Relaxed point defects in Tl2Cu2SnS4 (Fmm2)

Each is one defect in a periodic cell, named by the atoms that it adds and removes. Nearby atoms may have rearranged, and its site needn't be the most stable one. Unless it was free, the lattice is the bulk crystal's, which may come from another functional.

Cu in place of one Sn atom (Cu13S24Sn5Tl12, charge -2, atomic moments summing to 0.8 μB), relaxed in r2SCAN+rVV10:
54
Lattice="10.6066 0 0 0 5.7461 9.7538 0 -5.7461 9.7538" pbc="T T T"
Sn 5.306 -0.002 0.11
Cu 1.315 0.031 0.648
Cu 9.296 -0.035 0.65
S 3.438 -0.019 1.626
S 7.174 0.02 1.626
Cu 0 0.003 3.231
Cu 3.946 -0.009 3.871
Cu 6.666 -0.005 3.869
S 1.798 0.001 4.736
S 8.812 -0.003 4.738
S 5.334 -1.752 4.936
S 5.279 1.744 4.934
Tl 2.719 -2.854 6.426
Tl 7.883 2.855 6.422
Tl 7.92 -2.802 6.465
Tl 2.699 2.796 6.46
Sn 5.307 -0.005 6.628
Cu 1.292 -0.03 6.913
Cu 9.315 0.023 6.915
S 5.286 -4.016 8.149
S 0.034 -1.717 8.113
S 3.399 -0.006 8.11
S 7.211 0.011 8.112
S 10.576 1.709 8.114
S 5.328 4.007 8.15
Tl 8.033 -2.884 9.736
Tl 2.558 2.889 9.731
Tl 2.651 -2.832 9.756
Tl 7.98 2.829 9.754
Sn 0.002 -0.004 9.85
Cu 4.009 0.002 10.299
Cu 6.602 -0.012 10.3
S 10.577 -4.046 11.331
S 0.034 4.045 11.337
S 5.324 -1.744 11.412
S 1.888 0.03 11.351
S 8.723 -0.024 11.354
S 5.287 1.742 11.409
Tl 2.36 -3.112 12.974
Tl 8.271 -3.097 13.001
Tl 2.348 3.086 13.001
Tl 8.241 3.105 12.976
Sn 5.306 0.002 13.111
Cu 1.304 -0.042 13.538
Cu 9.306 0.016 13.545
S 3.397 -0.021 14.598
S 7.212 0.032 14.601
S 0.019 -1.726 14.719
S 10.592 1.722 14.717
Sn 0.005 -0.001 16.435
Cu 3.987 -0.024 16.783
Cu 6.632 0.005 16.787
S 1.914 0.018 17.902
S 8.703 -0.017 17.903

Tl in place of one S atom (Cu12S23Sn6Tl13, charge +1), relaxed in r2SCAN+rVV10:
54
Lattice="10.6066 0 0 0 5.7461 9.7538 0 -5.7461 9.7538" pbc="T T T"
Sn 5.317 0.009 0.163
S 3.424 0.116 1.651
S 7.217 0.152 1.654
Sn 10.574 0.567 3.417
Cu 3.998 0.007 3.846
Cu 6.637 0 3.842
S 5.317 -1.744 4.914
S 8.698 -0.115 4.938
S 1.906 -0.004 4.911
S 5.293 1.773 4.956
Tl 2.598 -2.838 6.399
Tl 2.634 2.785 6.423
Tl 8.033 2.76 6.415
Tl 8.069 -2.873 6.462
Sn 5.317 -0.013 6.614
Cu 1.331 0.106 7.079
Cu 9.314 0.095 7.089
S 0.04 -1.663 8.133
S 5.291 -4.03 8.158
S 3.436 -0.04 8.152
S 7.19 -0.003 8.16
S 10.6 1.78 8.212
S 5.323 4.011 8.222
Tl 3.013 -2.727 9.661
Tl 7.524 -2.683 9.654
Tl 2.779 2.714 9.657
Tl 7.836 2.692 9.695
Sn 0.004 0.03 9.903
Tl 10.528 -3.924 10.076
Cu 9.054 5.143 10.242
Cu 1.555 5.195 10.21
Cu 4.008 0.093 10.342
Cu 6.592 0.107 10.357
S 8.71 -0.034 11.39
S 1.899 0.054 11.397
S 5.286 1.803 11.447
S 5.308 -1.688 11.505
S 0.032 4.251 11.538
Tl 2.637 -2.852 12.935
Tl 8.07 3.035 12.946
Tl 2.507 3.069 12.949
Tl 7.866 -2.846 12.973
Sn 5.289 0.115 13.199
Cu 1.302 0.024 13.576
Cu 9.307 0.015 13.568
S 3.379 0.001 14.641
S 7.217 0.052 14.624
S 0.018 -1.78 14.66
S 10.584 1.704 14.727
Sn 0.012 -0.077 16.39
Cu 6.608 -0.151 16.778
Cu 4.005 -0.131 16.795
S 8.682 -0.021 17.861
S 1.931 0.082 17.868

Tl in place of one S atom (Cu12S23Sn6Tl13, charge +3), loosely relaxed in r2SCAN+rVV10:
54
Lattice="10.6066 0 0 0 5.7461 9.7538 0 -5.7461 9.7538" pbc="T T T"
Sn 5.26 0.019 0.13
Cu 1.238 0.059 0.44
Cu 9.234 0.005 0.542
S 3.332 0.024 1.595
S 7.163 0.04 1.632
Sn 10.531 0.026 3.175
Cu 4.385 -0.045 3.535
Cu 6.809 -0.053 3.862
S 5.322 -1.706 4.897
S 8.801 0.038 4.905
S 5.218 1.707 4.858
Tl 2.188 -0.077 5.049
Tl 2.79 -3.121 6.416
Tl 7.99 -2.904 6.415
Tl 7.979 2.928 6.417
Tl 2.75 3.054 6.421
Sn 5.406 0.027 6.626
Cu 9.358 -0.042 7.091
Cu 1.354 -0.059 7.512
S 5.255 -4.013 8.141
S 3.484 0.106 8.126
S 7.258 0.086 8.137
S 10.593 1.717 8.241
S 5.294 4.004 8.186
S 10.6 -1.759 8.261
Tl 2.608 2.909 9.627
Tl 2.675 -2.849 9.653
Tl 7.822 -2.836 9.652
Tl 7.822 2.904 9.696
Sn 10.505 -0.001 9.992
Cu 3.983 -0.008 10.326
Cu 6.54 -0.038 10.293
S 10.572 4.017 11.24
S 10.553 -3.952 11.259
S 5.258 -1.765 11.445
S 1.882 0.001 11.381
S 8.607 -0.03 11.438
S 5.227 1.73 11.44
Tl 2.502 -2.758 12.846
Tl 2.593 2.752 12.84
Tl 7.949 -2.86 12.931
Tl 8.022 2.8 12.901
Sn 5.323 -0.015 13.139
Cu 1.275 0.007 13.561
Cu 9.275 -0.025 13.606
S 3.392 -0.004 14.598
S 0 -1.743 14.675
S 7.184 0.032 14.653
S 10.59 1.746 14.665
Sn 10.572 0.009 16.378
Cu 4.021 -0.054 16.77
Cu 6.59 -0.02 16.83
S 1.902 0.031 17.822
S 8.669 0.051 17.856

Tl in place of one S atom (Cu12S23Sn6Tl13, charge -1), loosely relaxed in r2SCAN+rVV10:
54
Lattice="10.6066 0 0 0 5.7461 9.7538 0 -5.7461 9.7538" pbc="T T T"
S 3.264 0.309 1.665
S 7.478 0.417 1.71
Sn 10.561 0.503 3.461
Cu 3.966 0.009 3.799
Cu 6.663 0.057 3.793
S 5.293 1.761 4.803
S 5.314 -1.669 4.921
S 8.704 -0.149 5.003
S 1.885 -0.047 4.97
Tl 2.669 2.839 6.329
Tl 7.938 2.794 6.336
Tl 2.659 -2.817 6.438
Tl 8.001 -2.848 6.473
Sn 5.303 0.107 6.605
Cu 1.329 0.111 7.137
Cu 9.309 0.097 7.14
S 5.284 3.691 7.699
S 0.021 -1.658 8.179
S 3.442 -0.048 8.162
S 7.165 0.009 8.163
S 10.586 1.808 8.228
S 5.318 -4.352 8.31
Tl 7.409 -2.921 9.647
Tl 2.841 2.757 9.582
Tl 7.732 2.753 9.608
Tl 3.177 -2.972 9.66
Sn 10.605 0.064 9.916
Sn 5.382 5.184 10.124
Tl 10.577 -3.836 10.212
Cu 9.189 5.198 10.232
Cu 4.004 0.092 10.35
Cu 1.468 5.216 10.252
Cu 6.593 0.092 10.359
S 1.9 0.113 11.395
S 8.702 0.052 11.397
S 5.3 -1.682 11.519
S 5.285 1.805 11.472
S 0.026 4.166 11.596
Tl 2.556 -2.867 12.885
Tl 7.978 -2.759 12.929
Tl 2.573 3.16 12.928
Tl 7.995 3.164 12.892
Sn 5.279 0.11 13.216
Cu 1.308 0.08 13.576
Cu 9.289 0.154 13.583
S 0.008 -1.687 14.61
S 7.206 0.095 14.645
S 3.37 0.089 14.662
S 10.58 1.793 14.768
Sn 0.01 -0.037 16.382
Cu 3.995 -0.216 16.839
Cu 6.608 -0.231 16.828
S 1.916 0.019 17.879
S 8.695 -0.025 17.863

Tl in place of one S atom (Cu12S23Sn6Tl13, charge -3), loosely relaxed in r2SCAN+rVV10:
54
Lattice="10.6066 0 0 0 5.7461 9.7538 0 -5.7461 9.7538" pbc="T T T"
Cu 9.222 -0.113 0.545
Cu 1.319 0.193 0.558
S 7.106 0.073 1.497
S 3.112 -0.351 2.017
Sn 0.066 -0.136 3.218
Cu 6.855 -0.539 3.588
Cu 4.496 0.414 3.556
S 5.352 -1.646 4.817
S 8.688 0.079 4.804
Tl 2.215 0.017 5.013
S 5.314 1.903 5.054
Tl 7.883 -2.834 6.232
Tl 7.923 2.904 6.472
Tl 2.798 2.958 6.523
Sn 5.363 0.013 6.606
Tl 2.638 -2.741 6.653
Cu 9.377 0.041 6.956
Cu 1.396 0.164 7.519
S 5.488 -3.707 7.605
S 7.236 0.057 8.11
S 10.574 -1.657 8.178
S 3.537 0.052 8.225
S 10.526 1.809 8.196
S 5.23 4.261 8.25
Tl 7.965 -2.927 9.527
Tl 7.506 3.099 9.714
Sn 4.955 -5.161 9.849
Tl 2.643 -2.861 9.788
Tl 2.704 2.959 9.801
Sn 10.547 0.081 9.915
Cu 6.602 -0.118 10.279
Cu 3.964 -0.144 10.423
S 10.422 -4.005 11.244
S 10.447 3.85 11.164
S 5.342 -1.854 11.415
S 8.681 -0.114 11.401
S 1.851 0.083 11.377
S 5.313 1.62 11.485
Tl 8.235 2.681 12.792
Tl 2.392 -3.103 12.859
Tl 7.927 -3.144 12.925
Sn 5.321 -0.146 13.149
Tl 2.607 2.77 13.092
Cu 1.299 -0.244 13.54
Cu 9.312 -0.094 13.589
S 3.399 -0.113 14.599
S 7.219 -0.095 14.625
S 0.039 1.639 14.641
S 0.002 -1.82 14.751
Sn 0.023 -0.028 16.409
Cu 6.61 0.056 16.843
Cu 4.016 0.251 16.756
S 8.705 0.001 17.836
S 1.921 0.012 17.896

Tl in place of one S atom (Cu12S23Sn6Tl13, charge +2, atomic moments summing to 0.8 μB), relaxed in r2SCAN+rVV10:
54
Lattice="10.6066 0 0 0 5.7461 9.7538 0 -5.7461 9.7538" pbc="T T T"
Sn 5.244 0.014 0.127
Cu 9.214 -0.001 0.539
Cu 1.209 0.066 0.452
S 3.316 0.025 1.599
S 7.148 0.046 1.622
Sn 0.009 0.061 3.163
Cu 4.392 -0.007 3.53
Cu 6.803 -0.101 3.845
S 8.8 0.043 4.846
S 5.323 -1.699 4.899
S 5.217 1.719 4.883
Tl 2.223 -0.134 5.084
Tl 2.804 -3.133 6.431
Tl 7.976 -2.875 6.423
Tl 7.987 2.886 6.415
Tl 2.768 3.024 6.435
Sn 5.393 0.028 6.64
Cu 9.393 -0.038 7.02
Cu 1.385 -0.038 7.527
S 5.251 -4.012 8.147
S 7.271 0.062 8.122
S 10.605 -1.745 8.229
S 3.514 0.111 8.179
S 10.585 1.729 8.22
S 5.29 4.001 8.185
Tl 2.545 2.921 9.639
Tl 7.858 -2.855 9.659
Tl 2.638 -2.836 9.661
Tl 7.834 2.903 9.698
Sn 10.503 0.005 9.966
Cu 6.569 -0.041 10.29
Cu 3.999 -0.013 10.361
S 10.495 -3.916 11.212
S 10.534 4.005 11.234
S 5.267 -1.765 11.45
S 1.87 0.021 11.377
S 8.621 -0.019 11.435
S 5.237 1.742 11.458
Tl 2.581 2.75 12.846
Tl 7.96 -2.879 12.94
Tl 2.469 -2.761 12.851
Tl 8.057 2.829 12.908
Sn 5.329 -0.013 13.139
Cu 1.273 0.006 13.56
Cu 9.264 -0.02 13.608
S 3.394 -0.021 14.597
S 10.601 -1.746 14.677
S 7.182 0.025 14.661
S 10.591 1.751 14.675
Sn 10.564 0.005 16.376
Cu 4.013 -0.06 16.774
Cu 6.588 -0.023 16.835
S 1.888 0.033 17.828
S 8.664 0.03 17.851

Tl in place of one S atom (Cu12S23Sn6Tl13, charge -2, atomic moments summing to 0.5 μB), loosely relaxed in r2SCAN+rVV10:
54
Lattice="10.6066 0 0 0 5.7461 9.7538 0 -5.7461 9.7538" pbc="T T T"
Cu 9.24 -0.113 0.55
Cu 1.355 0.209 0.561
S 7.122 0.051 1.509
S 3.115 -0.372 2.008
Sn 0.047 -0.102 3.193
Cu 6.843 -0.573 3.595
Cu 4.489 0.385 3.554
S 5.323 -1.642 4.828
S 8.68 0.054 4.801
Tl 2.219 0.015 5.023
S 5.277 1.895 5.043
Tl 7.878 -2.823 6.264
Tl 7.943 2.904 6.47
Tl 2.732 -2.834 6.557
Sn 5.378 0.023 6.616
Tl 2.864 3.018 6.558
Cu 9.406 0.039 6.944
Cu 1.402 0.159 7.515
S 5.438 -3.703 7.597
S 7.256 0.05 8.113
S 0.004 -1.658 8.174
S 3.541 0.048 8.215
S 10.539 1.808 8.207
S 5.216 4.274 8.265
Tl 7.981 -2.934 9.553
Tl 2.628 -2.826 9.722
Tl 7.478 3.096 9.722
Tl 2.652 2.968 9.78
Sn 4.956 -5.15 9.886
Sn 10.526 0.073 9.919
Cu 6.598 -0.113 10.286
Cu 3.993 -0.121 10.406
S 10.462 -3.973 11.217
S 10.446 3.857 11.189
S 5.306 -1.86 11.429
S 8.661 -0.135 11.413
S 1.853 0.016 11.365
S 5.274 1.628 11.498
Tl 8.237 2.663 12.808
Tl 7.9 -3.167 12.929
Tl 2.401 -3.019 12.874
Tl 2.592 2.72 13.038
Sn 5.336 -0.145 13.157
Cu 1.289 -0.199 13.545
Cu 9.301 -0.1 13.597
S 3.396 -0.119 14.593
S 7.22 -0.101 14.645
S 0.027 1.651 14.645
S 0.013 -1.812 14.749
Sn 0.01 -0.02 16.41
Cu 4.016 0.23 16.748
Cu 6.602 0.068 16.861
S 8.697 0.009 17.843
S 1.922 0.049 17.89

Tl in place of one Cu atom (Cu11S24Sn6Tl13, charge +2), loosely relaxed in r2SCAN+rVV10:
54
Lattice="10.6066 0 0 0 5.7461 9.7538 0 -5.7461 9.7538" pbc="T T T"
Sn 5.346 0.005 0.068
Tl 1.201 0.019 0.376
Cu 9.142 0.008 0.635
S 3.508 0.001 1.667
S 7.133 0.029 1.664
Sn 10.53 0.006 3.524
Cu 6.577 -0.006 3.842
Cu 3.978 -0.03 3.877
S 1.879 0.031 4.905
S 5.253 1.749 4.937
S 5.299 -1.758 4.951
S 8.639 -0.023 4.958
Tl 2.574 -2.789 6.376
Tl 2.603 2.826 6.395
Tl 8.04 2.818 6.44
Tl 8.027 -2.854 6.461
Sn 5.33 0.003 6.636
Cu 1.292 0.002 7.094
Cu 9.307 -0.009 7.127
S 5.32 -4.002 8.13
S 3.412 -0.016 8.118
S 5.374 4.019 8.123
S 0.031 -1.761 8.192
S 7.202 0.025 8.151
S 0.001 1.76 8.199
Tl 2.861 -2.668 9.642
Tl 2.866 2.661 9.62
Tl 7.893 -2.794 9.68
Tl 7.923 2.808 9.704
Sn 10.596 -0.003 9.882
Cu 4.03 -0.001 10.3
Cu 6.614 0.002 10.328
S 1.913 0.027 11.341
S 5.33 -1.746 11.413
S 8.696 -0.019 11.364
S 5.291 1.735 11.43
S 10.454 -3.944 11.586
S 10.51 3.961 11.582
Tl 2.643 -2.863 12.894
Tl 2.668 2.85 12.922
Tl 7.821 -2.857 12.992
Tl 7.832 2.865 12.959
Sn 5.316 -0.012 13.135
Cu 1.254 0.004 13.479
Cu 9.248 -0.003 13.538
S 0.012 -1.756 14.603
S 3.381 -0.025 14.553
S 7.207 0.001 14.629
S 10.573 1.744 14.603
Sn 10.572 -0.006 16.267
Cu 4.213 0.012 16.625
Cu 6.753 -0.01 16.83
S 2.08 0.012 17.536
S 8.796 -0.019 17.911

Tl in place of one Cu atom (Cu11S24Sn6Tl13, charge +1, atomic moments summing to 0.8 μB), relaxed in r2SCAN+rVV10:
54
Lattice="10.6066 0 0 0 5.7461 9.7538 0 -5.7461 9.7538" pbc="T T T"
Sn 5.33 0.003 0.096
Tl 1.164 -0.039 0.31
Cu 9.136 -0.001 0.672
S 3.523 -0.007 1.701
S 7.139 0.032 1.677
Sn 10.506 0.01 3.527
Cu 4.001 -0.021 3.897
Cu 6.588 -0.004 3.857
S 1.876 0.037 4.897
S 5.297 -1.755 4.978
S 8.629 -0.012 4.994
S 5.253 1.755 4.97
Tl 2.582 -2.808 6.352
Tl 2.599 2.868 6.378
Tl 8.019 -2.851 6.473
Tl 8.046 2.825 6.457
Sn 5.32 0.007 6.654
Cu 1.29 0.006 7.083
Cu 9.31 -0.013 7.156
S 5.323 -4.009 8.141
S 3.398 -0.019 8.12
S 5.381 4.025 8.132
S 0.04 -1.764 8.194
S 7.201 0.021 8.155
S 0.006 1.762 8.202
Tl 2.838 -2.733 9.631
Tl 2.863 2.696 9.608
Tl 7.923 -2.823 9.7
Tl 7.941 2.833 9.729
Sn 0 -0.004 9.884
Cu 4.023 -0.016 10.288
Cu 6.635 0.001 10.325
S 1.915 0.025 11.345
S 5.333 -1.763 11.364
S 8.707 -0.022 11.363
S 5.296 1.745 11.366
S 10.371 -3.892 11.699
S 10.409 3.885 11.733
Tl 2.601 -2.897 12.868
Tl 2.62 2.88 12.894
Tl 7.812 -2.866 13.023
Tl 7.816 2.878 12.993
Sn 5.34 -0.009 13.067
Cu 1.266 0 13.491
Cu 9.243 -0.008 13.537
S 3.425 -0.021 14.488
S 0.001 -1.756 14.594
S 7.201 0.018 14.617
S 10.561 1.752 14.583
Sn 10.603 0.007 16.258
Cu 4.293 0.019 16.556
Cu 6.782 -0.013 16.83
S 2.15 0.051 17.377
S 8.809 -0.006 17.915

Sn in place of one S atom (Cu12S23Sn7Tl12, charge -2), loosely relaxed in r2SCAN+rVV10:
54
Lattice="10.6066 0 0 0 5.7461 9.7538 0 -5.7461 9.7538" pbc="T T T"
Cu 9.282 -0.138 0.46
Cu 1.327 -0.03 0.481
S 3.401 0.08 1.592
S 7.209 0.134 1.585
Sn 10.585 0.526 3.442
Cu 3.958 0.069 3.798
Cu 6.62 0.143 3.783
S 5.303 -1.662 4.861
S 8.675 -0.051 4.927
S 1.896 0.007 4.938
S 5.265 1.797 4.967
Tl 7.988 2.735 6.338
Tl 8.008 -2.887 6.381
Tl 2.558 -2.924 6.477
Tl 2.537 2.696 6.493
Sn 5.288 0.002 6.632
Cu 1.3 -0.166 7.119
Cu 9.309 -0.083 7.1
S 10.571 -1.991 7.886
S 5.273 -4.262 8.127
S 7.174 0.012 8.137
S 3.421 -0.022 8.161
S 5.325 3.792 8.157
S 0.011 1.333 8.443
Tl 7.668 -2.888 9.548
Tl 3.016 -2.92 9.697
Tl 8.282 2.709 9.652
Tl 2.343 2.795 9.741
Sn 5.312 5.513 9.887
Sn 0.038 -0.674 10.165
Cu 4.014 0.096 10.344
Cu 6.625 0.093 10.333
Sn 10.573 -3.525 10.827
S 8.688 0.249 11.408
S 1.97 0.287 11.425
S 5.306 1.853 11.426
S 5.373 -1.649 11.493
S 0.019 4.308 11.544
Tl 2.722 -2.751 12.937
Tl 8.006 -2.691 12.866
Tl 7.971 3.125 12.88
Tl 2.609 3.096 13.017
Sn 5.309 0.15 13.156
Cu 1.326 -0.048 13.545
Cu 9.252 -0.022 13.565
S 0.021 -1.717 14.636
S 3.419 0.027 14.641
S 10.595 1.724 14.629
S 7.179 0.097 14.666
Sn 10.6 0.014 16.366
Cu 4.009 -0.295 16.794
Cu 6.591 -0.328 16.784
S 1.919 -0.007 17.813
S 8.677 -0.012 17.812

Sn in place of one S atom (Cu12S23Sn7Tl12, charge -1, atomic moments summing to 0.6 μB), loosely relaxed in r2SCAN+rVV10:
54
Lattice="10.6066 0 0 0 5.7461 9.7538 0 -5.7461 9.7538" pbc="T T T"
Cu 9.287 -0.163 0.456
Cu 1.33 -0.131 0.461
S 3.406 0.12 1.604
S 7.224 0.141 1.607
Sn 10.582 0.513 3.455
Cu 3.956 0.097 3.811
Cu 6.612 0.147 3.797
S 5.305 -1.665 4.847
S 1.897 0.025 4.941
S 8.671 -0.042 4.93
S 5.274 1.806 4.984
Tl 2.525 -2.927 6.428
Tl 8.047 -2.913 6.358
Tl 8.03 2.692 6.4
Tl 2.53 2.684 6.496
Sn 5.293 -0.01 6.626
Cu 1.302 -0.179 7.115
Cu 9.314 -0.101 7.1
S 10.572 -2.002 7.894
S 5.288 -4.194 8.139
S 7.179 -0.007 8.138
S 3.42 -0.031 8.156
S 5.314 3.846 8.216
S 0.02 1.336 8.434
Tl 7.617 -2.843 9.541
Tl 3.057 -2.853 9.641
Tl 8.286 2.695 9.682
Tl 2.374 2.771 9.738
Sn 5.32 5.59 9.902
Sn 0.039 -0.634 10.151
Cu 4.011 0.085 10.341
Cu 6.606 0.066 10.331
Sn 10.603 -3.534 10.739
S 8.673 0.213 11.401
S 1.968 0.278 11.431
S 5.311 1.838 11.423
S 5.346 -1.672 11.507
S 0.019 4.288 11.56
Tl 2.7 -2.695 12.94
Tl 7.934 -2.66 12.887
Tl 7.958 3.118 12.883
Tl 2.624 3.11 12.997
Sn 5.301 0.152 13.164
Cu 1.319 -0.028 13.553
Cu 9.266 -0.02 13.553
S 0.012 -1.724 14.643
S 3.418 -0.008 14.65
S 10.591 1.719 14.625
S 7.185 0.04 14.652
Sn 10.599 0.014 16.367
Cu 4.015 -0.283 16.798
Cu 6.594 -0.347 16.778
S 1.925 0.015 17.807
S 8.669 -0.019 17.809

Sn in place of one Cu atom (Cu11S24Sn7Tl12, charge +3), relaxed in r2SCAN+rVV10:
54
Lattice="10.6066 0 0 0 5.7461 9.7538 0 -5.7461 9.7538" pbc="T T T"
Sn 5.373 0.008 0.028
Sn 1.26 0.007 0.49
Cu 9.134 0.002 0.588
S 3.483 0.007 1.636
S 7.133 0.038 1.657
Sn 10.536 -0.001 3.541
Cu 6.537 -0.013 3.826
Cu 3.935 -0.039 3.872
S 5.288 -1.757 4.929
S 1.873 0.04 4.911
S 8.624 -0.03 4.925
S 5.242 1.738 4.913
Tl 2.546 -2.776 6.397
Tl 2.591 2.817 6.422
Tl 8.033 2.823 6.423
Tl 8.022 -2.867 6.453
Sn 5.331 0.001 6.626
Cu 1.294 0.002 7.098
Cu 9.302 -0.005 7.1
S 5.297 -3.996 8.11
S 3.418 -0.021 8.121
S 7.206 0.027 8.138
S 5.351 4.007 8.113
S 0.024 -1.754 8.188
S 10.605 1.76 8.19
Tl 2.871 -2.631 9.65
Tl 2.885 2.622 9.63
Tl 7.881 -2.759 9.66
Tl 7.923 2.783 9.681
Sn 10.602 0.001 9.879
Cu 4.043 0.001 10.311
Cu 6.624 0.003 10.327
S 1.916 0.026 11.348
S 5.337 -1.74 11.439
S 8.707 -0.013 11.367
S 10.56 -4.002 11.477
S 5.301 1.732 11.451
S 0.004 3.998 11.477
Tl 2.689 -2.798 12.929
Tl 7.815 2.857 12.94
Tl 7.807 -2.851 12.966
Tl 2.724 2.797 12.956
Sn 5.317 -0.01 13.169
Cu 1.267 0.016 13.495
Cu 9.284 -0.007 13.537
S 0.032 -1.752 14.625
S 3.369 -0.012 14.588
S 7.23 0.001 14.624
S 10.585 1.749 14.628
Sn 10.541 -0.005 16.287
Cu 4.134 0.005 16.677
Cu 6.693 -0.018 16.805
S 2.014 0.011 17.679
S 8.752 -0.017 17.898

Sn in place of one Cu atom (Cu11S24Sn7Tl12, charge +1), loosely relaxed in r2SCAN+rVV10:
54
Lattice="10.6066 0 0 0 5.7461 9.7538 0 -5.7461 9.7538" pbc="T T T"
Sn 5.305 0.038 0.103
Cu 9.163 -0.121 0.608
S 3.394 0.059 1.597
S 7.141 0.004 1.661
Sn 10.541 -0.058 3.5
Cu 3.941 -0.001 3.809
Cu 6.577 0.039 3.846
S 5.267 -1.661 4.947
S 8.647 0.148 4.947
S 1.87 0.186 4.895
S 5.232 1.817 4.91
Tl 2.597 -2.634 6.294
Tl 7.994 -2.691 6.468
Tl 8.011 2.974 6.474
Tl 2.539 3.059 6.475
Sn 5.308 0.105 6.627
Cu 9.315 0.084 7.117
Cu 1.312 0.16 7.086
S 0.031 -1.661 8.148
S 3.41 -0.071 8.128
S 7.198 0.042 8.127
S 5.35 4.077 8.116
S 5.33 -3.962 8.165
S 0.007 1.841 8.233
Tl 3.192 2.507 9.602
Tl 2.61 -2.877 9.684
Tl 8.029 -2.926 9.677
Tl 7.897 2.754 9.762
Sn 0.025 0.053 9.884
Sn 1.183 4.913 9.979
Cu 4.027 -0.23 10.327
Cu 6.655 -0.191 10.294
S 0.018 -4.275 11.335
S 5.356 -1.873 11.416
S 1.924 0.021 11.368
S 8.729 -0.015 11.352
S 5.363 1.602 11.394
S 10.33 3.702 11.918
Tl 2.613 -2.877 12.929
Tl 2.68 2.794 12.865
Tl 8.004 -2.898 12.959
Tl 7.682 2.864 13.045
Sn 5.345 -0.133 13.126
Cu 1.291 0.055 13.537
Cu 9.283 0.082 13.519
S 3.431 0.019 14.551
S 7.238 -0.049 14.622
S 10.526 1.832 14.568
S 0.05 -1.667 14.688
Sn 10.589 0.165 16.295
Cu 4.121 0.041 16.703
Cu 6.687 0.166 16.798
S 2.014 0.467 17.578
S 8.76 -0.045 17.89

Sn in place of one Cu atom (Cu11S24Sn7Tl12, charge +2, atomic moments summing to 0.8 μB), loosely relaxed in r2SCAN+rVV10:
54
Lattice="10.6066 0 0 0 5.7461 9.7538 0 -5.7461 9.7538" pbc="T T T"
Sn 5.325 0.004 0.08
Sn 1.189 -0.059 0.411
Cu 9.129 -0.008 0.608
S 3.455 0.008 1.668
S 7.133 0.035 1.663
Sn 10.517 0.005 3.56
Cu 6.562 -0.013 3.84
Cu 3.973 -0.025 3.876
S 1.884 0.046 4.909
S 5.251 1.746 4.944
S 5.293 -1.755 4.954
S 8.616 -0.02 4.974
Tl 2.548 -2.792 6.379
Tl 8.037 2.823 6.435
Tl 2.587 2.858 6.409
Tl 8.021 -2.864 6.46
Sn 5.325 0.002 6.639
Cu 1.29 0.008 7.091
Cu 9.306 -0.009 7.134
S 5.312 -4.006 8.138
S 3.405 -0.023 8.122
S 7.203 0.024 8.147
S 5.368 4.018 8.134
S 0.032 -1.758 8.194
S 0.002 1.762 8.2
Tl 2.846 -2.694 9.646
Tl 2.869 2.663 9.621
Tl 7.898 -2.785 9.675
Tl 7.934 2.808 9.705
Sn 10.603 -0.001 9.881
Cu 4.035 -0.002 10.297
Cu 6.628 0.006 10.322
S 1.914 0.027 11.343
S 5.335 -1.75 11.397
S 8.706 -0.019 11.363
S 5.301 1.746 11.399
S 10.479 -3.988 11.586
S 10.507 3.946 11.648
Tl 2.648 -2.839 12.903
Tl 2.688 2.833 12.931
Tl 7.82 -2.872 12.984
Tl 7.827 2.878 12.964
Sn 5.334 -0.002 13.105
Cu 1.267 0.012 13.492
Cu 9.267 -0.014 13.533
S 3.408 -0.009 14.525
S 0.019 -1.755 14.601
S 7.217 0.012 14.616
S 10.569 1.755 14.595
Sn -0.001 0.005 16.263
Cu 4.219 0.015 16.612
Cu 6.731 -0.021 16.814
S 2.109 0.053 17.513
S 8.795 -0.008 17.889

Sn in place of one Tl atom (Cu12S24Sn7Tl11, charge +1), loosely relaxed in r2SCAN+rVV10:
54
Lattice="10.6066 0 0 0 5.7461 9.7538 0 -5.7461 9.7538" pbc="T T T"
Cu 9.327 -0.068 0.521
S 7.209 0.074 1.593
S 3.378 -0.036 1.655
Sn 0.016 -0.013 3.365
Cu 3.974 0.009 3.838
Cu 6.589 0.022 3.77
S 8.69 -0.11 4.823
S 5.345 -1.792 4.857
S 1.876 -0.005 4.903
S 5.291 1.679 4.995
Tl 2.591 -2.914 6.273
Tl 7.915 2.876 6.332
Tl 7.993 -2.883 6.405
Tl 2.695 2.834 6.436
Sn 5.335 -0.126 6.632
Cu 9.163 0.427 6.922
Cu 1.215 -0.173 7.065
S 3.401 -0.154 8.11
S 7.24 -0.09 8.117
S 0.009 1.606 8.172
S 5.284 4.16 8.188
S 5.002 -3.752 8.353
S 0.342 -1.974 8.387
Tl 8.002 -2.87 9.624
Tl 7.958 2.881 9.625
Tl 2.546 3.016 9.647
Sn 2.817 -2.67 9.693
Sn 5.271 -5.628 9.927
Sn 0.043 -0.089 9.921
Cu 1.367 -5.395 10.273
Cu 4.001 -0.155 10.287
Cu 6.62 0.055 10.289
S 5.352 -1.775 11.443
S 8.714 -0.068 11.351
S 1.934 0.061 11.415
S 5.269 1.695 11.352
S 0.022 4.046 11.355
S 10.581 -3.96 11.474
Tl 2.609 -2.901 12.91
Tl 7.953 -2.895 12.913
Tl 2.682 2.851 12.875
Tl 7.969 2.86 12.857
Sn 5.289 0.008 13.123
Cu 9.322 -0.075 13.529
Cu 1.329 -0.086 13.592
S 7.221 0.102 14.573
S 10.568 1.73 14.625
S 0.004 -1.747 14.731
S 3.426 -0.03 14.661
Sn 10.581 0.039 16.386
Cu 6.709 -0.396 16.674
Cu 4.038 0.173 16.841
S 1.884 0.078 17.862
S 8.665 0.071 17.864
